Relaxed structures: Fm-3m LiCl(100) on P63mc AlN(10-10)

6 cells of LiCl(100) on 5 of AlN(10-10), with [001] along [0001]; the film is strained by +1.7% and −2.2% in the plane and +0.4% along its normal. The learned potential PET-MAD placed the film on the substrate, for up to three pairs of terminations. DFT then relaxed up to 6 Å on each side of the interface, with the rest of the substrate held and the rest of the film rigid, and the same atoms of each slab alone.

The interface (70 Al, 48 Cl, 48 Li and 70 N atoms), relaxed in r2SCAN+rVV10:
236
Lattice="0 4.9718 0 -15.5079 0 0 0 0 51.84" pbc="T T F"
N -12.408 3.088 6.817
N -9.306 3.088 6.817
N -6.205 3.088 6.817
N -3.103 3.088 6.817
N -0.002 3.088 6.817
Al -12.409 4.838 7.014
Al -9.308 4.838 7.014
Al -6.206 4.838 7.014
Al -3.104 4.838 7.014
Al -0.003 4.838 7.014
N -13.96 0.605 7.647
N -10.858 0.605 7.647
N -7.757 0.605 7.647
N -4.655 0.605 7.647
N -1.553 0.605 7.647
Al -13.958 2.504 7.584
Al -10.856 2.504 7.584
Al -7.755 2.504 7.584
Al -4.653 2.504 7.584
Al -1.552 2.504 7.584
N -13.958 3.065 9.457
N -10.857 3.065 9.457
N -7.755 3.065 9.457
N -4.654 3.065 9.457
N -1.552 3.065 9.457
Al -13.958 4.949 9.493
Al -10.857 4.949 9.493
Al -7.755 4.949 9.493
Al -4.654 4.949 9.493
Al -1.552 4.949 9.493
N -12.408 0.586 10.343
N -9.306 0.586 10.343
N -6.205 0.586 10.343
N -3.103 0.586 10.343
N -0.002 0.586 10.343
Al -12.407 2.49 10.339
Al -9.306 2.49 10.339
Al -6.204 2.49 10.339
Al -3.103 2.49 10.339
Al -0.001 2.49 10.339
N -12.406 3.066 12.138
N -9.305 3.066 12.138
N -6.203 3.066 12.138
N -3.102 3.066 12.138
N 0 3.066 12.138
Al -12.406 4.963 12.138
Al -9.305 4.963 12.138
Al -6.203 4.963 12.138
Al -3.102 4.963 12.138
Al 0 4.963 12.138
N -13.957 0.58 13.033
N -10.855 0.58 13.033
N -7.754 0.58 13.033
N -4.652 0.58 13.033
N -1.551 0.58 13.033
Al -13.957 2.478 13.033
Al -10.855 2.478 13.033
Al -7.754 2.478 13.033
Al -4.652 2.478 13.033
Al -1.551 2.478 13.033
N -13.957 3.066 14.824
N -10.855 3.066 14.824
N -7.754 3.066 14.824
N -4.652 3.066 14.824
N -1.551 3.066 14.824
Al -13.957 4.963 14.824
Al -10.855 4.963 14.824
Al -7.754 4.963 14.824
Al -4.652 4.963 14.824
Al -1.551 4.963 14.824
N -12.406 0.58 15.719
N -9.305 0.58 15.719
N -6.203 0.58 15.719
N -3.102 0.58 15.719
N 0 0.58 15.719
Al -12.406 2.478 15.719
Al -9.305 2.478 15.719
Al -6.203 2.478 15.719
Al -3.102 2.478 15.719
Al 0 2.478 15.719
N -12.406 3.066 17.51
N -9.305 3.066 17.51
N -6.203 3.066 17.51
N -3.102 3.066 17.51
N 0 3.066 17.51
Al -12.406 4.963 17.51
Al -9.305 4.963 17.51
Al -6.203 4.963 17.51
Al -3.102 4.963 17.51
Al 0 4.963 17.51
N -13.957 0.58 18.405
N -10.855 0.58 18.405
N -7.754 0.58 18.405
N -4.652 0.58 18.405
N -1.551 0.58 18.405
Al -13.957 2.478 18.405
Al -10.855 2.478 18.405
Al -7.754 2.478 18.405
Al -4.652 2.478 18.405
Al -1.551 2.478 18.405
Al -4.647 0.001 20.21
Al -1.55 0.002 20.222
N -13.954 3.068 20.209
N -10.87 3.072 20.184
N -7.753 3.068 20.186
N -4.643 3.07 20.203
N -1.551 3.066 20.219
Al -13.96 4.971 20.212
Al -10.871 4.966 20.186
Al -7.752 4.966 20.188
N -9.311 0.584 21.049
Al -9.323 2.469 21.021
Al -6.196 2.47 21.044
N -15.505 0.58 21.11
N -12.399 0.581 21.092
N -6.213 0.581 21.093
N -3.11 0.579 21.117
Al -15.499 2.474 21.108
Al -12.405 2.473 21.095
Al -3.099 2.473 21.11
Al -9.334 0.002 22.846
N -9.313 3.084 22.813
Al -12.376 0.014 22.921
Al -6.233 0.009 22.928
N -15.484 3.078 22.931
N -12.364 3.079 22.909
N -6.223 3.082 22.857
Al -15.49 0.015 22.957
Al -3.122 0.017 22.966
N -3.124 3.076 22.952
Al -7.78 2.358 23.472
Al -13.918 2.421 23.721
Al -10.816 2.406 23.688
Al -4.697 2.398 23.672
Al -1.537 2.412 23.693
N -13.923 0.596 23.757
N -10.823 0.589 23.786
N -7.813 0.591 23.757
N -4.698 0.59 23.782
N -1.555 0.598 23.755
Li -9.33 0.424 25.354
Li -13.222 0.302 25.53
Li -1.622 0.324 25.663
Li -5.295 0.379 25.687
Cl -9.977 2.933 25.899
Cl -5.398 2.917 25.946
Cl -13.507 2.894 25.958
Cl -1.374 2.924 25.971
Cl -7.708 0.415 27.149
Cl -3.38 0.42 27.228
Li -7.915 2.897 27.209
Li -3.339 2.893 27.274
Cl -10.809 0.422 29.614
Li -8.14 0.42 29.556
Cl -0.4 0.422 29.628
Cl -8.18 2.906 29.632
Li -3.053 0.421 29.653
Cl -13.358 2.911 29.702
Cl -3.026 2.908 29.682
Li -13.351 0.426 29.841
Cl -5.598 0.423 29.842
Li -10.867 2.908 29.793
Li -0.336 2.908 29.805
Li -5.611 2.909 29.93
Cl -13.357 0.422 32.27
Li -10.772 0.422 32.27
Cl -8.188 0.422 32.27
Li -5.603 0.422 32.27
Cl -3.018 0.422 32.27
Li -0.434 0.422 32.27
Li -13.357 2.908 32.27
Cl -10.772 2.908 32.27
Li -8.188 2.908 32.27
Cl -5.603 2.908 32.27
Li -3.018 2.908 32.27
Cl -0.434 2.908 32.27
Li -13.357 0.422 34.823
Cl -10.772 0.422 34.823
Li -8.188 0.422 34.823
Cl -5.603 0.422 34.823
Li -3.018 0.422 34.823
Cl -0.434 0.422 34.823
Cl -13.357 2.908 34.823
Li -10.772 2.908 34.823
Cl -8.188 2.908 34.823
Li -5.603 2.908 34.823
Cl -3.018 2.908 34.823
Li -0.434 2.908 34.823
Cl -13.357 0.422 37.376
Li -10.772 0.422 37.376
Cl -8.188 0.422 37.376
Li -5.603 0.422 37.376
Cl -3.018 0.422 37.376
Li -0.434 0.422 37.376
Li -13.357 2.908 37.376
Cl -10.772 2.908 37.376
Li -8.188 2.908 37.376
Cl -5.603 2.908 37.376
Li -3.018 2.908 37.376
Cl -0.434 2.908 37.376
Li -13.357 0.422 39.928
Cl -10.772 0.422 39.928
Li -8.188 0.422 39.928
Cl -5.603 0.422 39.928
Li -3.018 0.422 39.928
Cl -0.434 0.422 39.928
Cl -13.357 2.908 39.928
Li -10.772 2.908 39.928
Cl -8.188 2.908 39.928
Li -5.603 2.908 39.928
Cl -3.018 2.908 39.928
Li -0.434 2.908 39.928
Cl -13.357 0.421 42.453
Li -10.76 0.427 42.518
Cl -8.188 0.421 42.453
Li -5.59 0.427 42.518
Cl -3.019 0.421 42.453
Li -0.421 0.427 42.518
Li -13.344 2.913 42.518
Cl -10.773 2.907 42.453
Li -8.175 2.913 42.518
Cl -5.604 2.907 42.453
Li -3.006 2.913 42.518
Cl -0.434 2.907 42.453
Li -13.353 0.425 44.885
Li -8.184 0.425 44.885
Li -3.014 0.425 44.885
Li -10.768 2.911 44.885
Li -5.599 2.911 44.885
Li -0.43 2.911 44.885
Cl -10.769 0.422 45.065
Cl -5.599 0.422 45.065
Cl -0.43 0.422 45.065
Cl -13.353 2.908 45.065
Cl -8.184 2.908 45.065
Cl -3.015 2.908 45.065

The strained slab of Fm-3m LiCl(100) alone (48 Cl and 48 Li atoms), relaxed in r2SCAN+rVV10:
96
Lattice="0 4.9718 0 -15.5079 0 0 0 0 32" pbc="T T F"
Cl -13.363 0.429 7.037
Cl -8.194 0.432 7.035
Cl -3.025 0.429 7.036
Cl -10.777 2.913 7.037
Cl -5.606 2.917 7.037
Cl -0.439 2.912 7.036
Li -10.783 0.432 7.225
Li -5.608 0.432 7.224
Li -0.443 0.431 7.228
Li -13.375 2.915 7.227
Li -8.208 2.911 7.227
Li -3.034 2.929 7.226
Li -13.357 0.432 9.568
Cl -10.779 0.429 9.646
Li -8.188 0.43 9.564
Cl -5.612 0.43 9.646
Li -3.019 0.432 9.57
Cl -0.441 0.431 9.646
Cl -13.365 2.916 9.647
Li -10.775 2.917 9.57
Cl -8.195 2.917 9.646
Li -5.609 2.917 9.568
Cl -3.025 2.915 9.646
Li -0.435 2.919 9.57
Cl -13.365 0.43 12.171
Li -10.78 0.43 12.171
Cl -8.196 0.43 12.171
Li -5.611 0.43 12.171
Cl -3.026 0.43 12.171
Li -0.442 0.43 12.171
Li -13.365 2.916 12.171
Cl -10.78 2.916 12.171
Li -8.196 2.916 12.171
Cl -5.611 2.916 12.171
Li -3.026 2.916 12.171
Cl -0.442 2.916 12.171
Li -13.365 0.43 14.723
Cl -10.78 0.43 14.723
Li -8.196 0.43 14.723
Cl -5.611 0.43 14.723
Li -3.026 0.43 14.723
Cl -0.442 0.43 14.723
Cl -13.365 2.916 14.723
Li -10.78 2.916 14.723
Cl -8.196 2.916 14.723
Li -5.611 2.916 14.723
Cl -3.026 2.916 14.723
Li -0.442 2.916 14.723
Cl -13.365 0.43 17.276
Li -10.78 0.43 17.276
Cl -8.196 0.43 17.276
Li -5.611 0.43 17.276
Cl -3.026 0.43 17.276
Li -0.442 0.43 17.276
Li -13.365 2.916 17.276
Cl -10.78 2.916 17.276
Li -8.196 2.916 17.276
Cl -5.611 2.916 17.276
Li -3.026 2.916 17.276
Cl -0.442 2.916 17.276
Li -13.365 0.43 19.828
Cl -10.78 0.43 19.828
Li -8.196 0.43 19.828
Cl -5.611 0.43 19.828
Li -3.026 0.43 19.828
Cl -0.442 0.43 19.828
Cl -13.365 2.916 19.828
Li -10.78 2.916 19.828
Cl -8.196 2.916 19.828
Li -5.611 2.916 19.828
Cl -3.026 2.916 19.828
Li -0.442 2.916 19.828
Cl -13.366 0.429 22.353
Li -10.768 0.435 22.418
Cl -8.196 0.429 22.353
Li -5.599 0.435 22.418
Cl -3.027 0.429 22.353
Li -0.429 0.435 22.418
Li -13.352 2.921 22.418
Cl -10.781 2.915 22.353
Li -8.183 2.921 22.418
Cl -5.612 2.915 22.353
Li -3.014 2.921 22.418
Cl -0.442 2.915 22.353
Li -13.361 0.433 24.785
Li -8.192 0.433 24.785
Li -3.022 0.433 24.785
Li -10.777 2.919 24.785
Li -5.607 2.919 24.785
Li -0.438 2.919 24.785
Cl -10.777 0.43 24.965
Cl -5.607 0.43 24.965
Cl -0.438 0.43 24.965
Cl -13.361 2.916 24.965
Cl -8.192 2.916 24.965
Cl -3.023 2.916 24.965
